Relaxed structures from a DFT study of interstitial H in amorphous In-Ga-Sn-Zn oxide (In:Ga:Sn:Zn = 2:1:1:2)

They can include metastable forms and reference structures, such as a clean host or a free molecule. Learned potentials proposed many of the starting structures, and made any amorphous part.

A periodic cell (Ga10In20O85Sn10Zn20), relaxed in r2SCAN:
145
Lattice="12.2113 0 0 0 12.2113 0 0 0 12.2113" pbc="T T T"
Zn 10.808 2.387 0.007
O 4.819 8.289 0.063
O 0.703 10.941 0.129
O 1.973 8.109 0.178
Sn 6.146 9.775 0.219
O 1.396 5.532 0.502
In 5.925 6.447 0.528
Zn 8.312 0.324 0.613
O 4.857 2.321 0.555
Zn 6.867 3.034 0.734
Sn 1.48 0.491 0.838
O 7.771 10.777 1.066
O 5.062 11.322 1.053
In 10.939 10.852 1.157
Ga 2.634 6.789 1.349
Zn 1.718 9.671 1.423
O 8.376 2.09 1.467
In 9.078 5.377 1.459
O 9.113 7.602 1.527
O 11.556 3.358 1.55
O 12.027 8.951 1.688
O 6.885 4.838 1.759
O 6.597 8.496 1.825
O 4.324 6.3 1.924
Ga 0.23 4.958 1.958
O 1.997 2.022 2.067
O 2.323 11.377 2.275
O 12.106 0.183 2.377
In 3.965 2.309 2.511
O 10.954 5.916 2.478
O 2.88 8.512 2.67
O 1.565 6.126 2.817
Zn 4.181 11.288 2.785
In 10.618 8.069 2.96
In 7.46 10.204 3.002
O 9.853 10.294 2.997
In 4.961 7.992 3.052
In 12.189 2.199 3.177
Sn 8.508 2.173 3.422
O 8.998 4.144 3.455
O 4.59 0.754 3.726
O 4.083 3.99 3.691
O 5.299 9.971 3.666
O 8.018 0.109 3.751
In 6.111 4.691 3.827
Ga 1.709 7.729 3.813
O 6.593 2.576 3.904
O 0.311 4.169 3.929
O 10.28 1.504 4.129
In 1.199 11.771 4.149
O 6.283 6.761 4.253
In 2.311 4.785 4.427
O 0.124 8.373 4.358
O 9.586 6.986 4.487
Sn 9.862 11.702 4.466
In 10.565 5.037 4.559
O 1.245 1.606 4.819
O 7.778 9.297 4.821
Ga 7.887 7.489 4.911
O 2.701 6.785 5.028
O 2.692 10.738 5.088
O 11.637 11.238 5.23
Sn 5.867 1.153 5.26
Zn 4.63 10.31 5.422
O 6.155 4.398 6.008
O 5.938 11.559 6.08
O 11.633 5.875 6.244
O 7.617 1.633 6.289
In 0.041 7.961 6.341
O 9.081 11.289 6.288
O 2.381 3.943 6.404
O 4.518 1.983 6.544
O 9.48 4.269 6.469
Zn 7.407 10.21 6.479
O 7.881 7.07 6.709
Zn 3.275 7.48 6.689
Sn 1.567 2.031 6.773
Zn 7.653 3.521 6.821
O 3.852 9.269 6.907
Ga 2.441 10.657 6.926
O 1.3 0.03 6.982
Zn 4.382 3.974 6.974
Zn 6.318 6.09 6.976
Ga 8.641 0.522 7.348
Zn 0.876 5.065 7.325
O 4.429 6.139 7.323
In 9.698 6.265 7.341
O 10.492 8.201 7.331
O 0.917 9.625 7.44
In 11.628 11.369 7.391
O 1.478 6.99 7.611
O 10.396 1.039 7.694
O 0.195 3.219 7.75
Zn 4.257 1.162 8.238
In 10.278 3.15 8.188
O 6.834 9.74 8.235
O 3.659 11.482 8.249
Zn 4.842 9.86 8.597
O 2.312 1.747 8.702
O 8.101 3.161 8.739
O 10.239 10.634 8.845
O 4.511 4.158 8.954
O 6.686 6.095 9.038
Ga 1.48 8.219 9.022
Ga 10.413 8.832 9.046
O 8.175 0.259 9.145
O 9.934 5.156 9.149
Zn 7.108 8.056 9.276
Sn 4.6 6.171 9.362
O 4.94 8.127 9.527
O 0.179 11.82 9.563
O 9.105 7.753 9.682
In 2.234 11.824 9.749
Zn 7.293 10.866 9.787
Zn 7.181 1.875 9.921
O 12.073 8.411 9.89
O 2.349 9.629 9.875
In 10.332 0.289 9.991
O 5.012 1.586 9.972
In 0.85 2.615 10.013
O 2.593 6.704 9.992
O 10.854 2.357 10.089
O 0.304 4.737 10.162
In 7.983 4.869 10.182
Zn 12.192 10.212 10.701
O 5.474 10.861 10.66
Sn 4.579 3.438 10.84
Ga 10.862 5.217 10.788
O 2.591 3.582 10.951
Ga 1.885 5.288 10.974
Zn 3.46 8.525 11.007
O 6.628 3.557 11.093
O 7.525 9.2 11.058
O 4.64 5.463 11.326
O 2.992 0.28 11.583
O 6.98 0.852 11.578
Sn 5.036 0.379 11.697
O 10.428 9.613 11.694
O 0.468 1.617 11.787
O 9.631 4.249 11.844
O 7.804 6.364 11.765
O 10.802 6.748 11.76
Sn 9.106 8.039 11.758
O 10.149 0.339 12.12
Zn 0.024 7.893 12.202

A periodic cell (Ga10HIn20O85Sn10Zn20, charge +1), relaxed in r2SCAN:
146
Lattice="12.2113 0 0 0 12.2113 0 0 0 12.2113" pbc="T T T"
O 10.112 0.321 0.038
O 0.623 10.878 0.023
Zn 10.573 2.404 0.124
O 1.909 8.048 0.166
O 4.771 8.21 0.177
Sn 6.095 9.715 0.267
Zn 8.207 0.289 0.504
O 4.937 2.188 0.523
In 5.869 6.409 0.569
O 1.523 5.384 0.668
Sn 1.43 0.405 0.799
Zn 6.808 3.062 0.816
O 7.734 10.753 1.058
In 10.879 10.787 1.117
O 5.09 11.311 1.097
O 8.337 2.034 1.395
Ga 2.568 6.813 1.447
Zn 1.657 9.617 1.419
O 11.531 3.369 1.511
In 9.038 5.391 1.488
O 9.038 7.589 1.61
O 11.965 8.979 1.699
O 6.838 4.838 1.755
O 1.964 1.979 1.944
O 6.55 8.487 1.901
Ga 0.194 4.961 2.019
O 4.277 6.276 2
O 2.273 11.306 2.239
O 12.103 0.131 2.321
In 3.919 2.248 2.443
O 10.896 5.915 2.513
O 2.822 8.511 2.689
Zn 4.101 11.217 2.784
O 1.443 6.234 2.898
In 10.6 8.085 2.985
In 7.383 10.232 3.005
O 9.785 10.307 2.985
In 12.167 2.17 3.096
In 4.897 7.984 3.109
Sn 8.457 2.166 3.398
O 8.945 4.13 3.452
O 6.472 2.585 3.567
O 4.006 3.948 3.596
O 4.524 0.699 3.66
O 5.236 9.959 3.712
O 7.845 0.119 3.767
In 5.998 4.689 3.752
O 0.288 4.153 3.879
Ga 1.686 7.792 3.929
O 10.234 1.433 3.964
In 1.152 11.756 4.134
O 6.234 6.771 4.346
In 2.298 4.815 4.356
O 0.082 8.411 4.449
In 10.465 5.101 4.538
O 9.566 7.063 4.526
Sn 9.793 11.686 4.455
O 1.207 1.619 4.724
O 7.756 9.389 4.838
Ga 7.881 7.588 4.902
Sn 5.983 1.134 4.981
O 2.8 6.804 5.011
O 2.633 10.727 5.105
O 11.583 11.305 5.227
Zn 4.572 10.32 5.462
O 7.826 1.869 5.814
O 6.134 4.416 5.897
O 5.936 11.601 6.029
O 11.817 5.917 6.063
O 2.476 3.931 6.312
O 9.02 11.333 6.287
O 4.853 1.878 6.494
Zn 6.079 6.258 6.527
In 12.12 8.138 6.462
O 9.481 4.685 6.578
Zn 7.385 10.199 6.575
Sn 1.434 2.155 6.667
Zn 7.7 3.669 6.715
H 11.153 5.557 6.683
O 7.631 7.314 6.711
Zn 3.256 7.49 6.723
O 3.803 9.276 6.938
O 1.327 0.183 6.955
Zn 4.477 3.739 6.974
Ga 2.368 10.7 6.955
Ga 8.565 0.711 7.129
Zn 1.112 5.106 7.253
O 4.381 6.095 7.349
O 0.774 9.817 7.389
In 11.61 11.551 7.387
O 10.306 1.166 7.514
O 0.053 3.45 7.468
O 1.437 7.009 7.593
Zn 5.296 0.421 7.719
O 10.502 8.182 7.654
In 9.149 6.572 7.89
In 10.252 3.214 8.159
O 3.72 11.51 8.154
O 6.729 9.791 8.325
O 7.221 0.406 8.381
O 2.132 2.224 8.605
O 8.117 3.156 8.614
Zn 4.618 9.721 8.757
O 4.703 4.031 8.926
O 6.916 6.066 9.024
O 10.411 10.87 9.052
Ga 1.564 7.816 9.227
O 9.901 5.143 9.285
Sn 4.816 6.012 9.32
Zn 7.025 8.14 9.389
Ga 10.519 9.044 9.39
In 2.676 0.441 9.498
O 0.667 11.924 9.48
O 5.005 7.953 9.605
Zn 7.193 1.819 9.747
O 9.107 7.852 9.724
O 2.569 9.32 9.679
Zn 7.053 11.059 9.771
O 4.73 1.397 9.968
O 10.845 2.321 10.022
O 2.663 6.468 10.033
O 0.032 8.489 10.032
In 0.745 2.725 10.093
In 7.967 4.727 10.278
O 0.307 4.778 10.323
In 11.062 0.213 10.407
Zn 1.037 10.271 10.436
O 5.242 10.674 10.704
Sn 4.594 3.285 10.798
Ga 10.833 5.21 10.897
O 2.617 3.464 11.037
O 6.678 3.269 11.056
Ga 1.949 5.176 11.141
Zn 3.499 8.349 11.061
O 7.427 9.093 11.138
O 7.045 0.397 11.151
O 4.79 5.304 11.292
O 2.941 0.22 11.602
O 10.349 9.483 11.642
Sn 4.994 0.261 11.682
O 0.306 1.47 11.725
O 7.782 6.269 11.834
Sn 9.003 7.985 11.837
O 9.581 4.183 11.898
O 10.741 6.727 11.858
Zn 12.08 8.108 12.085

A periodic cell (Ga10HIn20O85Sn10Zn20, charge +1), relaxed in HSE06:
146
Lattice="12.2113 0 0 0 12.2113 0 0 0 12.2113" pbc="T T T"
O 10.13 0.304 0.025
Zn 10.596 2.401 0.116
O 0.634 10.869 0.051
O 1.927 8.052 0.195
O 4.811 8.218 0.182
Sn 6.115 9.732 0.267
Zn 8.22 0.293 0.474
O 4.939 2.2 0.517
In 5.882 6.404 0.549
O 1.519 5.392 0.659
Sn 1.441 0.389 0.812
Zn 6.811 3.075 0.806
O 7.712 10.785 1.074
In 10.891 10.786 1.122
O 5.08 11.311 1.076
O 8.328 2.033 1.388
O 11.563 3.353 1.508
In 9.047 5.392 1.488
Ga 2.575 6.798 1.456
Zn 1.66 9.601 1.467
O 9.051 7.566 1.589
O 11.958 8.979 1.719
O 6.845 4.851 1.759
O 6.574 8.525 1.905
O 1.979 1.948 1.961
Ga 0.199 4.949 2.015
O 4.299 6.294 1.98
O 12.115 0.134 2.327
O 2.273 11.299 2.258
In 3.924 2.259 2.424
O 10.911 5.913 2.501
O 2.815 8.469 2.743
Zn 4.115 11.251 2.776
O 1.468 6.182 2.892
In 10.587 8.078 2.975
In 7.374 10.254 3.012
O 9.783 10.327 2.98
In 12.166 2.166 3.099
In 4.918 8.006 3.062
Sn 8.466 2.174 3.372
O 8.991 4.117 3.424
O 4.575 0.732 3.628
O 6.507 2.614 3.588
O 4.001 3.957 3.57
In 5.982 4.701 3.746
O 5.223 9.962 3.703
O 7.844 0.136 3.77
O 10.223 1.427 3.941
O 0.279 4.141 3.88
Ga 1.656 7.722 3.941
In 1.142 11.776 4.136
O 6.218 6.777 4.331
In 2.283 4.762 4.366
Sn 9.788 11.698 4.443
In 10.468 5.111 4.523
O 9.537 7.047 4.479
O 0.064 8.366 4.458
O 1.173 1.623 4.746
O 7.745 9.385 4.826
Ga 7.868 7.587 4.891
Sn 6.011 1.146 4.968
O 2.675 6.726 5.087
O 2.634 10.816 5.127
O 11.571 11.322 5.214
Zn 4.546 10.341 5.447
O 7.833 1.867 5.819
O 6.135 4.423 5.888
O 5.936 11.609 6
O 11.793 5.908 6.066
O 2.463 3.894 6.318
O 9.02 11.347 6.268
O 4.887 1.88 6.472
Zn 6.083 6.256 6.524
In 12.127 8.125 6.472
O 9.491 4.692 6.587
Zn 7.381 10.211 6.561
Sn 1.39 2.154 6.687
Zn 7.716 3.672 6.699
H 11.123 5.521 6.66
O 7.651 7.291 6.697
Zn 3.233 7.484 6.734
O 3.768 9.282 6.919
O 1.283 0.198 6.985
Zn 4.482 3.724 6.974
Ga 2.346 10.72 6.962
Ga 8.561 0.715 7.126
Zn 1.099 5.107 7.228
O 0.026 3.451 7.447
O 4.393 6.122 7.364
O 0.753 9.828 7.36
In 11.587 11.546 7.368
O 10.294 1.161 7.531
O 1.411 7.009 7.624
Zn 5.287 0.405 7.68
O 10.516 8.162 7.659
In 9.158 6.571 7.89
In 10.253 3.205 8.176
O 3.703 11.519 8.157
O 6.71 9.789 8.312
O 7.211 0.407 8.37
O 2.089 2.216 8.624
O 8.128 3.159 8.616
Zn 4.596 9.7 8.739
O 4.692 4.041 8.928
O 6.916 6.067 9.027
O 10.442 10.865 9.054
O 9.89 5.141 9.293
Sn 4.83 6.013 9.319
Ga 1.565 7.809 9.252
Zn 7.024 8.154 9.401
Ga 10.534 9.038 9.383
In 2.68 0.451 9.508
O 0.694 11.915 9.517
O 5.005 7.945 9.614
Zn 7.185 1.827 9.735
O 9.112 7.864 9.719
O 2.579 9.304 9.692
Zn 7.024 11.074 9.749
O 4.717 1.412 9.985
O 10.868 2.306 10.03
O 0.039 8.499 10.042
In 0.756 2.718 10.137
O 2.664 6.469 10.05
In 7.966 4.734 10.273
O 0.303 4.758 10.338
In 11.089 0.204 10.407
Zn 1.059 10.266 10.46
O 5.258 10.685 10.711
Sn 4.598 3.294 10.795
Ga 10.831 5.212 10.897
O 6.675 3.286 11.044
O 2.632 3.475 11.042
O 7.03 0.416 11.146
Ga 1.945 5.175 11.14
Zn 3.514 8.329 11.08
O 7.44 9.086 11.156
O 4.808 5.306 11.279
O 2.947 0.226 11.609
Sn 4.995 0.268 11.68
O 0.323 1.457 11.744
O 10.349 9.48 11.667
O 7.787 6.269 11.822
O 10.747 6.738 11.833
Sn 9.014 7.978 11.828
O 9.592 4.193 11.91
Zn 12.078 8.123 12.099

A periodic cell (Ga10HIn20O85Sn10Zn20, charge +1), relaxed in r2SCAN:
146
Lattice="12.2113 0 0 0 12.2113 0 0 0 12.2113" pbc="T T T"
O 0.541 10.941 0.003
O 10.087 0.305 0.118
O 1.912 8.083 0.123
O 4.776 8.198 0.154
Sn 6.116 9.684 0.247
Zn 10.537 2.388 0.3
O 4.972 2.19 0.522
Zn 8.176 0.288 0.582
In 5.884 6.401 0.575
O 1.486 5.438 0.662
Sn 1.384 0.439 0.805
Zn 6.883 3.085 0.789
O 7.767 10.705 1.06
In 10.81 10.711 1.081
O 5.125 11.301 1.102
Ga 2.583 6.854 1.411
Zn 1.617 9.636 1.377
O 8.38 2.042 1.473
In 9.064 5.358 1.506
O 9.051 7.546 1.524
O 11.549 3.401 1.614
O 11.944 8.943 1.617
O 6.877 4.836 1.77
O 1.976 2.018 1.917
O 6.536 8.446 1.89
O 4.27 6.279 1.987
Ga 0.212 5.018 2.067
O 2.235 11.324 2.205
O 12.063 0.212 2.409
In 3.935 2.303 2.397
O 10.89 5.902 2.555
O 2.839 8.568 2.614
Zn 4.077 11.207 2.752
O 1.473 6.288 2.9
In 10.606 8.031 2.951
In 7.395 10.145 2.993
O 9.825 10.157 2.997
In 0.11 2.259 3.143
In 4.883 7.955 3.153
Sn 8.417 2.141 3.507
O 8.986 4.07 3.516
O 8.16 0.073 3.597
O 4.417 0.724 3.647
O 6.414 2.557 3.567
O 4.035 3.956 3.619
O 5.24 9.968 3.681
In 6.027 4.712 3.79
Ga 1.735 7.875 3.899
O 0.338 4.243 3.975
In 1.164 11.776 4.133
O 10.318 1.516 4.332
O 6.256 6.755 4.312
In 2.377 4.924 4.371
O 0.12 8.468 4.398
O 9.518 7.049 4.471
Sn 9.834 11.516 4.477
O 1.294 1.631 4.739
In 10.49 5.127 4.678
O 2.985 6.937 4.894
O 7.691 9.341 4.859
Sn 5.736 1.27 5.048
Ga 7.846 7.529 4.953
O 2.645 10.738 5.085
H 10.387 1.69 5.31
O 11.617 11.281 5.264
Zn 4.597 10.332 5.436
O 7.71 1.796 5.74
O 6.108 4.379 5.933
O 5.896 11.695 5.996
O 2.435 4.05 6.315
O 11.504 6.141 6.304
O 8.969 11.263 6.271
In 12.152 8.226 6.43
O 9.418 4.473 6.5
O 4.661 1.934 6.591
Zn 7.341 10.175 6.569
Sn 1.527 2.212 6.674
Zn 7.669 3.592 6.704
Zn 3.336 7.481 6.693
O 7.837 7.168 6.765
Zn 6.307 6.077 6.921
O 3.836 9.298 6.909
Ga 2.409 10.73 6.946
O 1.368 0.23 6.966
Zn 4.381 3.875 7.02
Ga 8.5 0.652 7.068
Zn 0.8 5.191 7.142
O 10.262 1.22 7.15
O 0.04 3.41 7.38
O 4.423 6.087 7.359
O 0.824 9.875 7.405
In 11.666 11.6 7.438
O 1.489 7.057 7.515
In 9.662 6.521 7.594
O 10.503 8.468 7.59
Zn 5.293 0.452 7.773
In 10.246 3.176 8.07
O 3.741 11.515 8.169
O 6.716 9.764 8.306
O 7.221 0.381 8.386
O 2.159 2.258 8.624
O 8.091 3.106 8.605
Zn 4.635 9.709 8.732
O 4.609 4.05 8.975
O 6.739 6.025 8.993
O 10.402 10.973 9.069
O 9.898 5.112 9.222
Ga 1.562 7.846 9.166
Zn 7.09 8.053 9.271
Sn 4.671 6.036 9.381
Ga 10.478 9.113 9.384
In 2.691 0.458 9.498
O 0.678 11.972 9.509
O 9.139 7.802 9.643
O 4.985 7.971 9.6
O 2.559 9.345 9.663
Zn 7.217 1.794 9.786
O 10.871 2.214 9.843
Zn 7.069 10.996 9.796
O 4.741 1.393 9.982
O 2.606 6.462 10.021
O 0.025 8.512 9.985
In 0.72 2.7 10.073
In 7.934 4.75 10.144
O 0.291 4.74 10.305
Zn 1.021 10.279 10.421
In 11.072 0.205 10.501
O 5.244 10.674 10.71
Sn 4.581 3.288 10.827
Ga 10.808 5.153 10.86
O 6.684 3.296 11.047
Zn 3.507 8.423 11.049
O 2.592 3.434 11.087
Ga 1.919 5.149 11.143
O 7.43 9.079 11.075
O 7.058 0.386 11.184
O 4.722 5.302 11.349
O 2.921 0.242 11.621
O 10.316 9.471 11.557
Sn 4.992 0.251 11.692
Sn 9.006 7.918 11.742
O 0.221 1.538 11.778
O 7.765 6.222 11.752
O 10.752 6.687 11.8
O 9.619 4.121 11.912
Zn 12.096 8.055 12.014

A periodic cell (Ga10HIn20O85Sn10Zn20, charge +1), relaxed in HSE06:
146
Lattice="12.2113 0 0 0 12.2113 0 0 0 12.2113" pbc="T T T"
O 0.549 10.935 0.034
O 10.114 0.292 0.103
O 1.939 8.091 0.154
O 4.824 8.22 0.176
Sn 6.15 9.713 0.248
Zn 10.593 2.396 0.276
O 4.973 2.208 0.516
In 5.903 6.395 0.543
Zn 8.198 0.304 0.551
O 1.479 5.452 0.638
Sn 1.392 0.423 0.819
Zn 6.891 3.104 0.778
O 7.764 10.742 1.072
In 10.813 10.697 1.07
O 5.132 11.314 1.088
Ga 2.594 6.831 1.415
Zn 1.62 9.616 1.429
O 8.362 2.041 1.476
In 9.081 5.345 1.521
O 9.064 7.509 1.498
O 11.6 3.389 1.609
O 11.938 8.935 1.633
O 6.889 4.854 1.773
O 1.996 1.988 1.933
O 6.587 8.498 1.889
O 4.3 6.297 1.961
Ga 0.217 5.012 2.055
O 2.236 11.313 2.223
O 12.086 0.227 2.42
In 3.942 2.318 2.38
O 10.907 5.902 2.547
O 2.831 8.514 2.677
Zn 4.091 11.249 2.742
O 1.499 6.22 2.881
In 10.586 8.025 2.943
In 7.388 10.187 3
O 9.833 10.175 2.989
In 0.123 2.258 3.146
In 4.92 7.996 3.066
Sn 8.421 2.147 3.49
O 9.041 4.047 3.488
O 8.158 0.084 3.606
O 4.467 0.761 3.621
O 6.439 2.595 3.595
O 4.017 3.97 3.591
O 5.23 9.98 3.666
In 5.99 4.737 3.781
Ga 1.692 7.786 3.905
O 0.315 4.228 3.992
In 1.157 11.796 4.138
O 10.303 1.505 4.326
O 6.225 6.775 4.281
In 2.342 4.857 4.398
O 9.482 7.02 4.42
O 0.094 8.42 4.404
Sn 9.834 11.527 4.464
In 10.49 5.127 4.67
O 1.264 1.637 4.767
O 7.683 9.336 4.841
Ga 7.827 7.525 4.926
Sn 5.764 1.281 5.037
O 2.804 6.833 4.999
O 2.655 10.837 5.11
O 11.607 11.293 5.249
H 10.372 1.688 5.294
Zn 4.574 10.35 5.419
O 7.719 1.793 5.735
O 6.107 4.403 5.923
O 5.9 11.7 5.968
O 2.424 3.999 6.335
O 11.491 6.135 6.294
O 8.973 11.268 6.252
In 12.159 8.208 6.438
O 9.429 4.46 6.497
O 4.715 1.939 6.579
Zn 7.345 10.176 6.555
Sn 1.477 2.207 6.701
Zn 7.673 3.595 6.678
O 7.849 7.144 6.731
Zn 3.297 7.478 6.713
Zn 6.295 6.09 6.924
O 3.804 9.302 6.891
O 1.32 0.241 6.991
Zn 4.383 3.865 7.025
Ga 2.392 10.75 6.953
Ga 8.495 0.649 7.057
O 10.251 1.213 7.168
Zn 0.783 5.192 7.153
O 0.019 3.412 7.398
O 4.415 6.107 7.377
O 0.81 9.88 7.375
In 11.647 11.583 7.421
In 9.661 6.504 7.573
O 1.45 7.056 7.566
O 10.523 8.431 7.606
Zn 5.288 0.431 7.736
In 10.233 3.163 8.082
O 3.724 11.523 8.174
O 6.697 9.76 8.292
O 7.216 0.379 8.373
O 2.13 2.236 8.64
O 8.088 3.115 8.599
Zn 4.615 9.686 8.711
O 4.601 4.061 8.982
O 6.726 6.038 8.984
O 10.436 10.96 9.07
O 9.88 5.112 9.223
Ga 1.565 7.844 9.203
Zn 7.086 8.068 9.295
Sn 4.669 6.041 9.382
Ga 10.494 9.098 9.387
In 2.698 0.461 9.52
O 0.703 11.962 9.543
O 9.139 7.816 9.648
O 4.979 7.967 9.621
O 2.569 9.335 9.683
Zn 7.203 1.803 9.771
Zn 7.045 11.009 9.773
O 10.882 2.204 9.852
O 4.731 1.407 10.003
O 2.611 6.46 10.035
O 0.036 8.525 10.009
In 0.723 2.695 10.092
In 7.914 4.763 10.117
O 0.281 4.721 10.31
Zn 1.038 10.277 10.448
In 11.094 0.2 10.493
O 5.262 10.688 10.723
Sn 4.583 3.297 10.826
Ga 10.799 5.156 10.855
O 6.68 3.316 11.033
O 2.603 3.444 11.082
Ga 1.91 5.144 11.132
Zn 3.532 8.423 11.078
O 7.447 9.082 11.091
O 7.048 0.408 11.178
O 4.737 5.306 11.336
O 2.932 0.243 11.636
O 10.312 9.464 11.575
Sn 4.999 0.263 11.693
O 7.761 6.225 11.717
Sn 9.015 7.907 11.732
O 0.245 1.528 11.784
O 10.761 6.699 11.766
O 9.645 4.131 11.939
Zn 12.103 8.058 12.033

A periodic cell (Ga10HIn20O85Sn10Zn20, charge +1), relaxed in r2SCAN:
146
Lattice="12.2113 0 0 0 12.2113 0 0 0 12.2113" pbc="T T T"
O 0.57 10.913 0.007
O 10.069 0.318 0.103
O 1.905 8.072 0.128
O 4.772 8.226 0.188
Zn 10.477 2.392 0.322
Sn 6.131 9.7 0.282
O 4.943 2.195 0.518
Zn 8.159 0.287 0.575
In 5.868 6.415 0.587
O 1.468 5.43 0.669
Sn 1.39 0.416 0.818
Zn 6.839 3.096 0.79
O 7.772 10.717 1.088
In 10.832 10.747 1.123
O 5.126 11.323 1.092
O 8.363 2.068 1.415
Ga 2.565 6.851 1.424
Zn 1.631 9.632 1.382
In 9.043 5.387 1.506
O 11.523 3.385 1.622
O 9.061 7.571 1.555
O 11.956 8.963 1.665
O 6.844 4.842 1.756
O 1.928 2.028 1.905
O 6.558 8.461 1.914
O 4.252 6.28 2
Ga 0.187 4.991 2.067
O 2.273 11.318 2.205
O 12.093 0.143 2.389
In 3.878 2.3 2.388
O 10.886 5.913 2.563
O 2.832 8.547 2.624
Zn 4.107 11.22 2.749
O 1.445 6.272 2.91
In 10.6 8.075 2.982
In 7.433 10.194 3.045
In 4.898 7.965 3.146
O 9.822 10.251 3.051
In 0.008 2.197 3.184
Sn 8.449 2.161 3.438
O 8.901 4.147 3.504
O 4.419 0.741 3.639
O 6.444 2.57 3.599
O 4.044 3.935 3.63
O 8.018 0.103 3.66
O 5.239 9.978 3.681
In 6.049 4.695 3.794
Ga 1.725 7.873 3.91
O 0.313 4.197 3.999
O 10.266 1.529 4.074
In 1.19 11.739 4.13
In 2.376 4.914 4.323
O 6.251 6.727 4.315
O 0.116 8.476 4.421
O 9.534 7.078 4.505
Sn 9.862 11.729 4.454
In 10.462 5.139 4.635
O 1.417 1.607 4.684
O 2.946 6.914 4.915
O 7.598 9.299 4.891
Sn 5.724 1.278 5.048
Ga 7.836 7.507 4.96
O 2.63 10.642 5.082
O 11.631 11.39 5.284
Zn 4.599 10.313 5.435
O 7.607 1.791 5.87
O 6.096 4.347 5.971
O 5.829 11.727 6.026
H 11.858 3.231 6.151
O 8.954 11.299 6.217
O 2.463 4.098 6.313
O 11.548 6.082 6.291
In 12.158 8.213 6.444
O 4.33 1.909 6.513
O 9.474 4.41 6.51
Sn 1.988 2.078 6.573
Zn 7.379 10.168 6.582
Zn 7.693 3.589 6.721
Zn 3.34 7.48 6.692
O 7.87 7.095 6.762
O 3.861 9.286 6.932
O 1.492 0.187 6.977
O 0.047 3.229 7.035
Zn 4.405 3.953 7.03
Zn 0.895 5.181 7.03
Zn 6.326 6.059 6.963
Ga 2.421 10.67 6.955
Ga 8.468 0.625 7.107
O 10.206 1.128 7.436
O 4.444 6.112 7.382
O 0.806 9.873 7.419
In 11.695 11.652 7.443
O 1.499 7.062 7.525
In 9.694 6.465 7.579
O 10.503 8.405 7.592
Zn 5.256 0.431 7.773
In 10.213 3.127 8.133
O 3.746 11.489 8.207
O 6.747 9.752 8.312
O 7.155 0.376 8.412
O 2.096 2.292 8.614
O 8.078 3.131 8.651
Zn 4.657 9.709 8.757
O 4.591 4.066 8.983
O 6.745 6.03 9.03
O 10.419 10.932 9.08
O 9.92 5.103 9.219
Ga 1.562 7.847 9.182
Zn 7.111 8.055 9.304
Sn 4.677 6.056 9.409
Ga 10.487 9.087 9.369
In 2.662 0.464 9.475
O 0.648 11.995 9.495
O 4.998 7.985 9.64
O 9.148 7.804 9.683
O 2.547 9.352 9.676
Zn 7.184 1.804 9.793
Zn 7.062 10.994 9.809
O 10.921 2.285 9.901
O 4.719 1.411 9.966
O 2.614 6.471 10.022
O 0.019 8.502 9.993
In 0.767 2.683 10.198
In 7.95 4.764 10.19
O 0.307 4.742 10.275
Zn 0.992 10.289 10.408
In 11.03 0.222 10.475
O 5.24 10.668 10.716
Sn 4.577 3.297 10.835
Ga 10.828 5.165 10.861
O 6.664 3.311 11.05
O 2.594 3.458 11.114
Ga 1.915 5.181 11.148
Zn 3.509 8.467 11.075
O 7.44 9.105 11.097
O 7.035 0.397 11.188
O 4.709 5.312 11.363
O 2.907 0.259 11.599
O 10.344 9.476 11.623
Sn 4.973 0.253 11.674
O 0.204 1.492 11.81
O 7.765 6.252 11.784
O 10.759 6.687 11.822
Sn 9.017 7.947 11.773
O 9.604 4.149 11.898
Zn 12.075 8.091 12.043
